Relaxed structures: amorphous SiO2/HfO2 with an oxide layer of 50% Gd and 50% Mg

Each slab has the added oxide between SiO2 below and HfO2 above. Learned potentials melted, quenched and relaxed it. DFT then relaxed only its middle, for up to 12 steps.

A slab (Gd4Hf24Mg4O106Si24), relaxed in r2SCAN:
162
Lattice="10.5 0 0 0 10.5 0 0 0 29" pbc="T T F"
O 4.816 9.271 5.454
O 5.303 1.534 5.58
O 2.946 6.941 5.677
O 7.318 10.379 5.665
O 1.127 8.597 5.768
O 5.71 4.229 5.881
Si 5.718 0.02 6.028
O 1.994 0.681 6.098
O 0.053 6.23 6.244
O 5.503 6.865 6.162
Si 4.252 7.87 6.17
O 3.381 3.003 6.428
O 7.854 5.862 6.38
Si 1.434 7.113 6.363
O 9.991 10.393 6.371
O 0.699 2.908 6.538
Si 5.011 2.874 6.462
Si 1.025 9.971 6.597
Si 8.499 0.38 6.677
O 8.59 2.023 6.655
Si 6.28 5.552 6.669
Si 2.096 2.129 6.854
Si 9.253 5.872 7.212
Si 9.8 2.844 7.385
O 3.852 8.416 7.637
O 5.594 0.103 7.651
O 9.397 4.352 7.751
O 5.571 2.79 8.007
O 1.685 7.072 7.983
O 1.512 9.627 8.127
O 8.112 10.235 8.12
O 6.005 5.307 8.27
O 2.183 1.842 8.458
O 9.069 6.907 8.476
Si 2.499 8.381 8.518
O 10.091 1.973 8.721
Si 6.66 10.375 8.833
Si 5.738 3.947 9.146
Si 1.011 2.004 9.599
O 6.265 9.107 9.844
O 4.332 4.221 9.862
O 6.736 1.051 9.965
Si 9.026 6.996 10.097
O 2.59 8.263 10.108
O 1.094 3.573 10.202
O 6.802 3.762 10.302
O 9.965 5.796 10.632
O 7.467 6.928 10.634
O 1.185 0.902 10.682
O 9.544 8.43 10.677
O 4.799 7.155 10.82
O 9.211 3.293 10.999
Si 6.221 7.901 10.953
Si 10.467 4.31 11.108
Si 3.222 7.245 11.242
O 2.717 5.667 11.259
Si 3.869 4.442 11.36
Si 6.901 0.854 11.558
Si 7.756 3.602 11.591
O 3.416 2.836 11.78
Mg 1.655 9.993 11.826
O 7.957 10.203 11.964
Si 9.287 9.183 12.123
O 5.379 0.684 12.213
O 7.3 2.21 12.361
O 2.852 8.1 12.531
O 7.774 4.818 12.591
O 6.153 8.307 12.642
Si 4.029 1.562 12.669
O 0.341 4.458 12.685
O 4.626 4.891 12.687
O 0.05 9.802 12.769
O 2.976 0.385 12.98
O 8.716 7.985 13.137
Mg 4.104 9.092 13.6
Gd 2.278 3.9 13.732
Si 7.289 8.07 13.914
O 4.316 2.291 14.108
Gd 9.112 5.226 14.175
Mg 5.326 5.806 14.268
O 7.102 6.616 14.58
Gd 6.271 1.256 14.966
O 1.36 2.446 15.03
O 4.144 7.561 14.965
O 4.568 10.408 15.021
O 7.983 3.583 15.138
O 1.16 5.155 15.119
O 7.262 9.244 15.076
Mg 2.905 1.149 15.25
O 3.993 4.872 15.391
Hf 2.544 6.576 15.696
O 1.112 7.974 15.68
Hf 0.926 3.427 16.678
O 5.993 2.585 16.807
Gd 4.484 9.199 16.807
O 9.655 2.323 16.888
O 3.02 2.499 16.887
O 2.47 10.442 16.928
O 6.384 0.139 17.01
O 9.698 4.894 16.992
Hf 7.98 3.637 17.065
O 6.313 5.055 17.124
O 9.703 9.988 17.147
Hf 4.435 3.984 17.209
O 2.44 5.019 17.279
Hf 1.009 9.055 17.299
Hf 7.784 9.178 17.295
O 2.983 7.673 17.465
O 6.049 8.086 17.84
O 8.363 7.361 17.97
Hf 9.735 1.123 18.531
O 0.996 2.319 18.501
Hf 2.754 1.273 18.579
Hf 6.086 1.346 18.643
Hf 9.737 6.074 18.634
Hf 6.425 6.326 18.599
O 0.715 7.484 18.554
O 7.911 2.264 18.669
Hf 2.459 6.282 18.775
O 4.462 2.561 18.902
O 4.466 5.429 18.94
O 4.429 10.435 18.98
O 7.99 5.051 19.137
O 7.945 10.212 19.06
O 0.99 10.339 19.1
O 0.908 5.033 19.225
O 2.708 1.025 20.744
O 6.204 1.022 20.745
O 9.708 1.021 20.75
O 2.71 6.275 20.752
O 6.205 6.271 20.755
O 9.705 6.271 20.754
O 2.703 3.748 20.946
O 6.204 3.747 20.946
O 9.709 3.744 20.945
O 2.704 8.999 20.949
O 6.206 8.994 20.944
O 9.705 8.995 20.941
Hf 0.955 4.86 21.239
Hf 4.454 4.862 21.239
Hf 7.957 4.861 21.237
Hf 0.954 10.111 21.231
Hf 4.457 10.109 21.232
Hf 7.955 10.11 21.231
Hf 2.705 2.272 22.331
Hf 6.203 2.274 22.329
Hf 9.706 2.275 22.332
Hf 2.705 7.525 22.336
Hf 6.206 7.523 22.336
Hf 9.706 7.527 22.333
O 0.963 0.979 22.704
O 4.457 0.979 22.703
O 7.948 0.982 22.701
O 0.961 6.232 22.708
O 4.456 6.228 22.714
O 7.957 6.231 22.71
O 0.953 3.419 22.764
O 4.451 3.419 22.76
O 7.957 3.421 22.757
O 0.951 8.672 22.758
O 4.457 8.669 22.757
O 7.956 8.672 22.757

A slab (Gd4Hf24Mg4O106Si24), relaxed in r2SCAN:
162
Lattice="10.5 0 0 0 10.5 0 0 0 29" pbc="T T F"
O 3.835 1.949 5.4
O 5.42 7.312 5.399
O 4.566 9.791 5.482
O 4.214 4.76 5.647
O 7.179 9.641 5.56
O 2.009 0.063 5.833
O 2.869 7.014 5.938
O 0.617 8.298 5.89
O 9.753 10.49 5.892
Si 3.579 0.453 6.043
O 0.619 5.64 6.026
Si 5.799 8.831 5.965
Si 4.319 6.324 6.142
O 7.817 1.751 6.249
Si 3.627 3.347 6.246
Si 8.202 0.136 6.372
O 2.006 3.444 6.423
Si 0.658 9.84 6.388
O 9.778 3.491 6.534
Si 1.352 7.005 6.486
Si 0.667 4.243 6.856
Si 8.435 2.931 7.234
O 3.978 0.544 7.621
O 4.425 3.103 7.642
O 5.976 8.555 7.558
O 4.625 6.351 7.745
O 7.401 4.099 7.757
O 0.725 9.852 7.997
O 8.092 10.269 7.967
O 1.272 7.04 8.12
Si 4.677 1.736 8.48
O 0.771 4.534 8.455
O 8.822 2.155 8.601
Si 5.634 7.336 8.571
O 6.238 1.427 8.804
Si 7.788 0.97 9.015
O 6.863 6.361 9.021
Si 7.881 5.137 9.053
O 9.342 5.916 9.073
Si 0.495 5.97 9.114
Si 1.077 10.07 9.522
O 2.515 9.361 9.688
O 3.93 1.756 9.909
O 4.813 7.873 9.851
O 1.117 1.14 9.964
O 10.375 9.39 10.415
O 8.147 0.442 10.487
O 7.695 4.407 10.512
O 1.235 6.127 10.523
Si 3.675 8.737 10.608
Si 4.053 1.019 11.346
O 4.502 9.962 11.266
Si 9.328 10.225 11.347
Si 1.152 1.687 11.524
O 2.907 7.874 11.73
Si 1.868 6.628 11.939
O 1.137 3.18 11.998
O 10.268 0.898 12.089
O 2.604 1.075 12.086
O 5.247 1.762 12.109
Si 7.437 4.87 12.064
O 6.29 6.011 12.196
O 8.655 9.461 12.581
O 8.806 5.529 12.689
O 2.805 5.593 12.737
O 0.532 7.069 12.758
O 7.009 3.55 12.983
Mg 2.391 3.779 13.341
Mg 4.704 5.628 13.338
Si 5.645 2.672 13.368
Gd 7.115 7.883 13.479
Si 9.921 6.278 13.636
O 4.433 3.696 13.691
Gd 9.578 0.343 14.305
O 6.117 9.43 14.445
O 9.044 7.374 14.514
O 1.08 10.352 14.46
O 5.94 1.747 14.657
O 0.205 5.375 14.701
O 5.904 6.415 14.806
O 9.825 2.447 14.989
O 2.229 3.439 15.261
Hf 2.318 9.867 15.825
Gd 7.707 2.712 15.868
Hf 0.438 3.738 15.948
O 8.09 0.441 15.996
Mg 4.087 3.145 15.973
Hf 5.573 10.438 15.982
O 5.924 4.073 16.099
O 1.503 8.049 16.141
O 3.613 0.986 16.25
Si 5.669 5.67 16.229
O 4.019 8.842 16.268
O 4.047 5.785 16.503
O 8.991 4.604 16.561
Gd 9.989 7.186 16.572
Hf 2.945 7.183 17.272
O 6.239 1.575 17.353
O 1.279 5.87 17.5
O 0.896 2.557 17.628
O 6.503 6.105 17.562
O 6.398 9.523 17.608
O 1.671 10.201 17.655
O 9.523 9.194 17.778
Hf 8.032 0.325 18.03
O 8.503 2.481 18.071
O 3.971 2.996 18.113
Hf 2.675 1.471 18.19
Hf 8.066 4.813 18.3
O 9.206 6.462 18.504
O 4.097 7.649 18.846
Hf 5.559 2.264 19.118
O 4.203 0.574 19.16
Hf 0.378 9.634 19.175
Hf 10.291 2.502 19.346
Hf 5.345 9.236 19.295
Hf 0.414 5.778 19.356
Mg 5.532 6.21 19.381
O 9.494 0.606 19.45
O 6.472 4.158 19.538
O 1.182 7.75 19.599
O 6.736 0.598 19.726
O 9.424 4.289 19.661
O 1.456 0.928 19.764
O 1.415 4.093 19.801
O 6.606 7.809 19.831
O 0.213 2.456 21.383
O 5.459 2.472 21.381
O 0.217 5.959 21.384
O 5.462 5.962 21.382
O 0.21 9.465 21.377
O 5.46 9.459 21.374
O 2.737 2.466 21.581
O 7.987 2.465 21.576
O 2.74 5.963 21.577
O 7.992 5.96 21.571
O 2.737 9.464 21.569
O 7.984 9.461 21.581
Hf 1.622 0.713 21.863
Hf 6.875 0.714 21.863
Hf 1.624 4.214 21.869
Hf 6.871 4.214 21.866
Hf 1.625 7.714 21.861
Hf 6.873 7.709 21.863
Hf 4.208 2.465 22.967
Hf 9.458 2.461 22.965
Hf 4.21 5.964 22.967
Hf 9.457 5.96 22.964
Hf 4.208 9.463 22.957
Hf 9.46 9.46 22.962
O 0.251 0.709 23.337
O 5.501 0.715 23.33
O 0.251 4.209 23.338
O 5.502 4.217 23.341
O 0.252 7.716 23.331
O 5.502 7.714 23.334
O 3.061 0.712 23.388
O 8.312 0.714 23.39
O 3.061 4.217 23.398
O 8.31 4.214 23.393
O 3.061 7.717 23.388
O 8.311 7.707 23.39

A slab (Gd4Hf24Mg4O106Si24), relaxed in r2SCAN:
162
Lattice="10.5 0 0 0 10.5 0 0 0 29" pbc="T T F"
O 3.696 0.195 5.451
O 1.957 2.213 5.488
O 0.95 10.071 5.537
O 6.264 9.827 5.651
O 7.103 7.134 5.824
O 8.821 9.131 5.834
Si 2.177 0.62 5.911
O 6.562 4.452 5.919
O 9.173 5.46 5.914
O 1.336 4.87 6.005
O 0.394 7.495 6.165
Si 5.102 0.3 6.307
O 3.919 3.954 6.263
Si 7.304 8.705 6.279
Si 10.387 9.056 6.322
O 5.554 1.892 6.427
Si 2.313 3.588 6.355
Si 7.601 5.665 6.361
Si 0.138 5.901 6.515
Si 5.445 3.518 6.721
O 2.238 0.575 7.519
O 4.855 10.169 7.791
O 2.057 3.175 7.902
O 6.982 8.707 7.892
O 10.259 9.547 7.864
O 7.612 5.646 7.983
O 0.058 5.784 8.13
O 5.776 3.847 8.311
Si 1.889 1.726 8.587
O 4.657 7.613 8.696
Si 5.565 8.991 8.657
O 0.335 1.472 8.983
Si 6.919 4.729 9.115
O 2.078 6.956 9.145
Si 10.296 10.442 9.193
Si 0.835 5.93 9.535
O 7.926 3.615 9.806
Si 3.407 7.545 9.787
O 8.793 10.434 9.784
O 2.84 2.079 9.854
O 1.56 4.535 10.09
O 5.654 9.675 10.153
O 6.404 5.629 10.371
O 0.732 9.777 10.395
O 3.253 9.018 10.495
O 10.332 6.415 10.616
Si 2.438 3.395 10.763
O 3.801 6.636 11.058
Si 7.987 2.914 11.289
Si 4.46 9.805 11.258
O 7.494 1.386 11.409
Si 8.339 10.488 11.363
O 3.723 4.079 11.514
O 3.95 0.746 11.844
Si 6.716 5.332 11.947
O 1.738 2.567 11.994
O 7.63 9.236 11.979
Si 0.512 9.715 12.031
O 9.36 3.144 12.088
O 9.717 0.152 12.242
O 6.885 3.755 12.165
Si 3.869 5.546 12.205
Mg 9.793 6.562 12.354
Si 2.636 1.355 12.62
O 7.801 6.331 12.589
O 4.933 8.958 12.592
O 0.454 8.246 12.719
O 1.698 0.044 12.884
O 5.377 5.654 12.854
Mg 6.791 7.974 12.996
O 2.86 5.798 13.434
O 0.013 5.274 13.748
Hf 9.64 3.392 14.029
Mg 1.713 7.377 13.967
O 2.964 1.989 14.092
Si 4.608 8.89 14.229
O 3.049 8.668 14.521
O 9.591 1.471 14.719
O 5.646 7.735 14.653
Gd 2.581 4.118 14.931
O 8.179 4.303 14.929
O 4.882 10.329 14.939
Gd 2.559 0.246 15.436
Gd 6.355 5.521 15.496
O 0.582 3.553 15.697
O 4.604 4.051 15.745
Gd 9.789 5.876 15.776
O 8 7.102 15.785
O 1.056 7.165 15.782
Mg 6.421 0.371 15.958
Si 9.688 0.48 15.968
O 0.482 9.952 16.032
O 8.302 10.09 16.138
O 9.915 1.458 17.324
O 5.885 1.69 17.299
O 2.61 1.768 17.31
Hf 7.803 8.324 17.346
O 2.549 4.325 17.392
Hf 1.185 8.305 17.428
O 2.902 9.626 17.359
O 6.018 7.102 17.491
O 6.106 9.602 17.484
Hf 4.647 3.286 17.62
O 6.374 4.459 17.63
O 2.905 7.134 17.642
O 9.705 4.649 17.688
O 9.755 7.548 17.69
Hf 0.812 3.255 17.768
Hf 4.467 8.45 18.02
O 8.217 9.692 18.902
O 0.867 9.905 18.875
Hf 2.645 0.561 18.962
Hf 6.192 0.635 19.006
Hf 2.685 5.67 19.034
Hf 6.099 5.801 19.048
Hf 9.636 0.53 19.125
Hf 9.889 6.014 19.097
O 4.406 4.612 19.191
O 4.489 1.916 19.441
O 0.985 4.62 19.356
O 7.935 6.747 19.395
O 1.07 7.161 19.43
O 4.416 9.906 19.367
O 0.962 1.919 19.469
O 7.922 1.728 19.552
O 4.529 7.132 19.575
O 2.717 0.694 21.158
O 6.221 0.694 21.159
O 9.72 0.693 21.16
O 2.724 5.945 21.159
O 6.226 5.944 21.155
O 9.722 5.943 21.157
O 2.725 3.221 21.359
O 6.227 3.223 21.356
O 9.725 3.222 21.357
O 2.724 8.473 21.353
O 6.223 8.472 21.35
O 9.725 8.471 21.353
Hf 0.973 2.11 21.644
Hf 4.477 2.111 21.643
Hf 7.974 2.109 21.645
Hf 0.974 7.36 21.64
Hf 4.473 7.36 21.638
Hf 7.974 7.36 21.638
Hf 2.725 4.696 22.745
Hf 6.227 4.699 22.743
Hf 9.725 4.696 22.745
Hf 2.723 9.947 22.743
Hf 6.223 9.944 22.742
Hf 9.722 9.946 22.743
O 0.971 0.741 23.117
O 4.471 0.742 23.115
O 7.972 0.742 23.119
O 0.975 5.991 23.113
O 4.477 5.992 23.112
O 7.974 5.995 23.116
O 0.974 3.549 23.172
O 4.478 3.552 23.169
O 7.975 3.553 23.169
O 0.973 8.8 23.165
O 4.474 8.8 23.166
O 7.971 8.801 23.162

A slab (Gd4Hf24Mg4O106Si24), relaxed in r2SCAN:
162
Lattice="10.5 0 0 0 10.5 0 0 0 29" pbc="T T F"
O 8.274 3.358 5.37
O 6.327 1.685 5.451
O 5.627 4.313 5.686
O 10.084 5.055 5.779
O 4.597 10.316 5.811
O 1.891 0.118 5.91
Si 6.782 3.162 5.942
O 0.167 2.249 6.085
Si 9.652 3.538 6.226
O 1.067 7.062 6.232
O 9.786 10.264 6.211
O 9.02 7.674 6.252
O 7.184 9.766 6.314
Si 5.993 0.391 6.379
O 3.303 5.57 6.527
O 3.271 8.268 6.451
Si 3.222 9.884 6.532
Si 0.534 0.724 6.614
Si 10.114 6.482 6.59
Si 8.67 9.215 6.742
Si 2.508 6.942 6.944
Si 4.653 4.762 6.951
O 6.888 3.154 7.57
O 4.352 3.371 7.788
O 9.363 3.619 7.809
O 5.704 0.952 7.903
O 5.41 5.811 7.917
O 3.261 10.345 8.084
O 0.81 0.624 8.243
O 9.987 6.098 8.182
Si 5.638 2.513 8.376
O 8.748 9.251 8.364
O 2.224 7.022 8.536
Si 9.175 4.836 8.848
O 6.569 7.898 8.861
Si 2.168 0.381 9.133
O 7.698 5.417 9.112
Si 6.348 6.304 9.117
Si 7.865 8.682 9.629
O 5.881 2.847 9.916
O 2.62 1.68 10.029
Si 2.099 7.874 9.967
O 1.919 9.517 9.992
O 9.728 4.121 10.125
O 5.52 5.591 10.362
O 8.651 7.557 10.581
O 7.359 9.844 10.655
O 0.764 7.429 10.766
O 3.41 7.521 10.844
Si 5.579 4.078 10.933
O 1.703 4.053 11.034
Si 2.67 2.776 11.263
Si 0.102 4.128 11.447
O 4.169 3.483 11.586
Si 9.925 7.123 11.6
O 4.98 9.482 11.629
O 6.767 4.113 12.023
Si 6.449 10.075 12.036
O 10.138 5.561 12.082
Si 4.268 8.079 12.117
O 10.348 2.809 12.274
O 6.305 1.054 12.696
O 2.472 1.973 12.666
O 5.33 7.074 12.741
O 9.524 7.815 12.992
Mg 7.224 7.322 13.17
O 3.145 8.519 13.244
O 7.079 9.228 13.282
Si 7.146 4.211 13.577
Gd 4.494 1.982 13.666
Gd 0.453 1.562 13.847
O 8.572 3.579 13.967
O 9.453 0.094 14.314
O 7.172 5.699 14.266
Mg 10.357 8.879 14.346
O 5.949 3.473 14.411
Si 3.154 9.476 14.544
O 4.322 0.075 14.599
O 1.613 10.1 14.648
Gd 7.473 0.156 14.993
O 0.34 2.886 15.701
O 3.551 3.089 15.797
Hf 9.026 4.015 15.812
Gd 5.291 5.134 15.766
O 3.233 8.639 15.934
Mg 1.921 4.444 16.017
O 0.03 5.451 16.101
O 7.987 2.159 16.162
O 0.235 8.128 16.152
O 3.277 5.872 16.321
O 7.523 9.098 16.608
Mg 1.368 9.687 16.636
O 7.552 4.726 16.986
Si 0.088 6.807 17.041
O 10.128 0.257 17.442
O 2.127 1.094 17.474
O 5.524 6.641 17.464
Hf 3.525 7.516 17.536
O 5.494 1.394 17.554
Hf 0.338 2.159 17.634
Hf 3.72 2.476 17.691
O 5.287 3.916 17.727
Hf 7.094 2.755 17.807
O 1.895 3.635 17.884
O 9.278 3.404 18.012
O 1.404 6.572 18.028
O 9.245 6.784 18.015
Hf 7.02 7.93 18.049
O 2.386 9.032 18.341
O 5.185 8.92 18.418
O 7.528 1.204 19.093
Hf 5.684 0.153 19.175
Hf 8.81 5.106 19.183
Hf 5.444 5.305 19.242
Hf 9.215 10.477 19.244
Hf 1.908 0.103 19.335
Hf 2.075 5.097 19.288
O 3.717 6.405 19.338
O 3.81 0.881 19.467
O 7.156 6.386 19.478
O 0.262 1.427 19.569
O 7.464 9.212 19.627
O 3.747 3.842 19.715
O 7.176 3.88 19.678
O 0.207 4.549 19.794
O 0.22 9.274 19.812
O 2.015 5.102 21.371
O 5.516 5.106 21.372
O 9.007 5.107 21.373
O 2.014 10.351 21.366
O 5.516 10.355 21.368
O 9.006 10.355 21.367
O 2.018 2.576 21.562
O 5.519 2.578 21.567
O 9.017 2.579 21.565
O 2.017 7.825 21.564
O 5.517 7.827 21.568
O 9.016 7.828 21.565
Hf 0.268 8.939 21.849
Hf 0.268 3.691 21.853
Hf 3.768 3.691 21.853
Hf 7.267 3.696 21.856
Hf 3.769 8.94 21.85
Hf 7.267 8.945 21.853
Hf 2.018 1.104 22.949
Hf 5.518 1.105 22.953
Hf 9.016 1.106 22.951
Hf 2.017 6.354 22.954
Hf 5.518 6.355 22.957
Hf 9.016 6.356 22.956
O 0.266 5.061 23.324
O 3.767 5.06 23.327
O 7.265 5.062 23.335
O 0.265 10.31 23.319
O 3.767 10.309 23.322
O 7.266 10.311 23.329
O 0.269 2.251 23.378
O 3.767 2.25 23.379
O 7.268 2.253 23.38
O 0.268 7.502 23.379
O 3.767 7.502 23.381
O 7.269 7.504 23.382

A slab (Gd4Hf24Mg4O106Si24), relaxed in r2SCAN:
162
Lattice="10.5 0 0 0 10.5 0 0 0 29" pbc="T T F"
O 10.432 10.447 5.194
O 2.629 0.649 5.295
O 0.204 5.222 5.292
O 7.85 9.579 5.318
O 2.8 4.302 5.412
O 0.784 2.546 5.473
O 5.471 4.987 5.524
O 8.093 5.905 5.483
O 9.876 7.841 5.646
O 6.049 7.687 5.677
O 5.212 10.276 5.691
Si 1.084 0.961 5.776
Si 1.238 4.073 5.873
Si 9.383 9.387 5.887
O 4.524 2.376 6.008
Si 6.55 6.152 5.99
Si 9.622 6.257 5.993
Si 4.257 4.004 6.107
Si 6.425 9.243 6.075
Si 4.026 0.804 6.164
O 1.032 0.646 7.364
O 1.184 4.244 7.485
O 9.28 9.691 7.493
O 6.723 6.075 7.585
O 9.85 6.064 7.612
O 3.598 0.367 7.697
O 4.113 4.438 7.665
O 6.734 9.429 7.677
Si 8.024 10.09 8.441
Si 2.177 0.593 8.486
O 7.815 1.216 8.531
Si 0.467 5.274 8.505
O 5.628 2.714 8.811
O 2.235 2.092 9.065
Si 4.695 3.987 9.072
Si 6.348 6.436 9.128
O 5.307 7.673 9.183
O 1.284 6.406 9.319
Si 7.065 2.278 9.514
O 0.517 4.063 9.744
O 1.832 10.146 9.738
O 7.99 3.532 9.77
O 5.545 5.166 9.812
O 8.183 9.557 9.948
Si 1.955 3.246 10.119
O 3.41 4.041 10.1
O 7.615 6.642 10.108
Si 4.827 8.334 10.614
O 5.1 9.921 10.594
O 3.201 8.222 10.782
O 6.564 1.558 10.859
Mg 9.352 3.921 10.949
Si 0.917 6.572 10.925
O 9.858 5.999 11.023
Si 1.968 9.223 11.065
O 0.765 8.154 11.208
Si 8.443 6.744 11.492
O 1.813 2.754 11.611
Si 8.34 9.717 11.573
Si 5.758 0.447 11.712
O 5.388 7.39 11.768
O 1.82 5.618 11.862
O 9.443 0.3 11.985
O 8.709 8.206 12.047
Gd 4.463 5.413 12.123
O 6.936 9.998 12.356
O 1.997 10.128 12.458
O 9.956 3.206 12.592
O 4.634 1.01 12.671
Mg 2.821 1.54 12.735
O 8.065 5.791 12.744
O 5.771 3.933 13.159
Hf 1.167 4.102 13.265
O 7.673 1.911 13.364
Hf 9.66 1.449 13.612
O 3.173 4.026 13.61
Si 6.893 3.145 13.98
O 1.985 7.962 13.968
Si 1.54 9.496 14.05
O 1.204 2.15 14.087
O 10.379 5.372 14.154
Si 8.772 5.535 14.236
O 4.904 6.149 14.165
O 0.069 10.092 14.366
O 8.106 4.093 14.647
Hf 4.48 4.396 15.127
Gd 3.833 7.731 15.075
O 2.633 10.11 15.162
O 8.265 6.651 15.313
O 6.107 2.924 15.431
Mg 2.159 1.448 15.592
O 8.894 1.412 15.618
O 3.017 5.803 15.784
O 3.336 2.935 16.146
Gd 8.153 9.925 16.349
Hf 7.75 2.669 16.811
O 5.65 5.231 16.901
O 6.562 8.278 17.048
Hf 7.401 6.339 17.103
O 6.777 0.869 17.195
O 1.108 8.078 17.199
O 1.073 4.562 17.305
O 8.274 4.562 17.309
O 1.59 1.196 17.431
Hf 2.163 6.311 17.471
O 3.695 7.81 17.527
Mg 2.445 9.673 17.581
Hf 2.492 3.185 17.907
O 9.465 9.901 18.082
O 9.234 2.334 18.247
O 4.253 10.22 18.233
O 8.973 6.89 18.318
O 3.384 5.014 18.453
O 6.534 2.987 18.582
Hf 5.284 8.434 18.601
Gd 9.936 4.565 18.74
Hf 0.088 1.024 18.771
Hf 5.516 1.18 18.797
Hf 5.285 4.558 18.832
Hf 10.412 8.163 18.763
O 4.087 2.647 18.99
O 6.344 6.378 19.208
O 1.047 6.449 19.282
O 1.24 9.784 19.342
O 1.092 2.804 19.387
O 6.542 9.951 19.367
O 5.105 8.219 20.707
O 10.407 0.972 20.928
O 5.2 4.786 20.91
O 10.46 4.655 20.967
O 2.473 8.112 21.029
O 10.403 8.101 20.952
O 5.284 1.147 21.086
O 2.55 4.651 21.088
O 2.49 0.994 21.174
Hf 1.65 2.858 21.316
Hf 1.443 6.313 21.334
Hf 6.476 9.807 21.322
O 7.745 4.351 21.378
Hf 1.361 9.809 21.398
Hf 6.686 6.177 21.505
O 7.721 8.203 21.549
O 7.795 0.719 21.974
Hf 3.96 8.085 22.443
Hf 6.597 2.656 22.464
Hf 9.324 4.537 22.562
Hf 4.079 4.786 22.597
Hf 9.382 7.878 22.599
Hf 4.012 0.899 22.695
Hf 9.557 1.199 22.695
O 0.32 2.862 22.841
O 3.236 2.863 22.766
O 0.13 6.289 22.904
O 2.816 6.403 22.932
O 5.308 6.615 22.879
O 5.255 9.622 22.891
O 8.19 6.229 23.022
O 2.705 9.746 23.005
O 10.228 9.773 23.047
O 8.407 2.809 23.404
O 5.768 4.142 23.383
O 5.537 1.589 23.703

A slab (Gd4Hf24Mg4O106Si24), relaxed in r2SCAN:
162
Lattice="10.5 0 0 0 10.5 0 0 0 29" pbc="T T F"
O 8.019 7.15 5.315
O 6.321 9.27 5.42
O 5.318 6.712 5.567
O 4.869 4.063 5.708
O 8.17 0.663 5.77
O 5.598 1.404 5.942
Si 6.573 7.713 5.893
O 0.346 6.641 5.962
O 3.066 2.214 6.12
Si 6.651 0.181 6.207
O 2.818 5.676 6.213
Si 4.449 5.534 6.307
O 0.367 1.914 6.358
Si 4.62 2.615 6.44
Si 9.285 6.987 6.353
O 8.524 3.012 6.539
Si 9.27 1.555 6.635
O 1.88 10.378 6.685
Si 1.857 1.486 6.917
Si 1.638 6.504 6.964
O 9.398 8.479 7.006
O 8.886 5.684 7.236
O 2.342 7.92 7.284
O 6.735 7.722 7.513
Si 8.494 4.187 7.652
O 6.513 10.289 7.805
O 4.791 5.529 7.903
Si 1.972 9.331 7.919
O 9.37 0.597 7.958
O 4.869 2.918 8.041
Si 9.541 9.507 8.262
O 7.057 4.287 8.352
O 1.124 5.967 8.43
O 2.27 1.735 8.505
Si 6.81 8.898 8.623
O 9.59 3.572 8.68
Si 5.484 4.293 8.697
O 0.569 9.319 8.755
O 3.149 9.835 8.911
O 8.328 9.079 9.299
Si 2.822 0.742 9.684
O 5.769 8.67 9.791
Si 0.818 6.274 9.991
O 4.171 1.352 10.307
Si 9.683 3.787 10.321
O 5.467 4.42 10.317
O 10.174 7.308 10.251
O 0.368 4.841 10.614
O 2.264 6.713 10.643
O 8.147 4.222 10.706
O 1.746 0.377 10.874
Si 6.68 3.968 11.314
Mg 8.93 8.136 11.339
O 10.064 2.598 11.371
Si 5.773 8.648 11.429
O 6.4 2.317 11.57
Si 5.06 1.271 11.655
O 4.512 7.691 11.821
O 5.559 10.233 11.883
Si 2.97 7.277 11.958
O 7.125 8.028 11.957
Si 1.385 10.096 12.24
O 2.271 8.694 12.441
O 10.322 9.561 12.458
O 6.709 4.612 12.81
O 4.28 1.828 12.917
Si 10.046 2.966 13.004
O 9.466 4.512 13.194
O 2.738 6.171 13.153
O 9.34 7.348 13.235
O 1.836 0.367 13.565
O 9.016 1.964 13.71
O 1.05 3.196 13.661
Gd 6.981 2.608 13.949
Si 9.887 8.749 13.887
Mg 0.609 5.132 14.137
Hf 8.075 5.907 14.069
Gd 2.861 2.127 14.5
Mg 2.567 9.145 14.518
Si 3.253 6.095 14.757
O 0.696 8.415 14.818
O 8.795 9.495 14.771
O 4.159 4.807 15.063
O 3.78 7.6 15.076
O 5.273 2.276 15.31
O 7.227 7.126 15.329
O 7.559 4.19 15.425
O 9.669 5.857 15.431
O 1.806 5.905 15.505
O 3.256 10.47 15.767
O 5.949 9.605 15.938
Hf 7.756 8.801 16.35
Hf 5.082 0.764 16.552
Hf 0.585 7.258 16.579
O 10.498 3.088 16.753
Gd 5.476 4.177 16.826
Hf 9.08 4.422 16.859
Gd 4.612 8.103 17.119
O 3.34 1.847 17.31
O 9.539 8.296 17.354
O 2.086 8.412 17.379
O 0.441 0.402 17.654
Hf 2.345 10.446 17.68
O 5.993 2.074 17.812
O 10.486 5.727 17.804
O 4.375 6.011 17.752
O 7.866 10.48 17.822
O 7.38 5.153 17.912
O 6.783 7.927 18.021
O 4.348 10.181 18.25
O 8.693 3.008 18.487
Hf 0.095 2.192 18.553
Mg 9.587 9.852 18.584
Hf 7.511 1.438 19.09
O 4.374 3.677 19.095
Hf 7.411 6.547 19.232
Hf 4.122 1.727 19.279
O 1.117 3.64 19.376
O 2.278 1.012 19.579
Hf 3.997 5.468 19.612
Hf 0.494 5.416 19.714
O 9.371 0.966 19.863
O 2.215 6.309 20.02
O 5.679 6.354 20.136
O 9.233 6.405 20.087
O 5.832 1.221 20.166
O 0.486 4.99 21.748
O 0.482 10.241 21.743
O 3.992 10.242 21.744
O 7.486 10.243 21.743
O 3.982 4.992 21.751
O 7.491 4.994 21.75
O 0.49 2.269 21.931
O 3.985 2.27 21.936
O 7.488 2.269 21.937
O 0.487 7.515 21.941
O 3.987 7.518 21.939
O 7.485 7.518 21.939
Hf 2.236 1.152 22.222
Hf 5.736 1.153 22.225
Hf 9.238 1.15 22.223
Hf 2.236 6.399 22.233
Hf 5.735 6.402 22.23
Hf 9.236 6.399 22.233
Hf 0.489 3.734 23.329
Hf 3.986 3.735 23.331
Hf 7.489 3.735 23.33
Hf 0.486 8.985 23.328
Hf 3.987 8.986 23.327
Hf 7.486 8.989 23.328
O 9.24 2.585 23.75
O 2.232 5.025 23.707
O 5.737 5.028 23.701
O 9.241 5.027 23.707
O 2.234 10.276 23.69
O 5.739 10.281 23.699
O 9.236 10.279 23.698
O 2.236 2.582 23.756
O 5.736 2.588 23.753
O 2.239 7.835 23.759
O 5.735 7.838 23.756
O 9.235 7.838 23.756
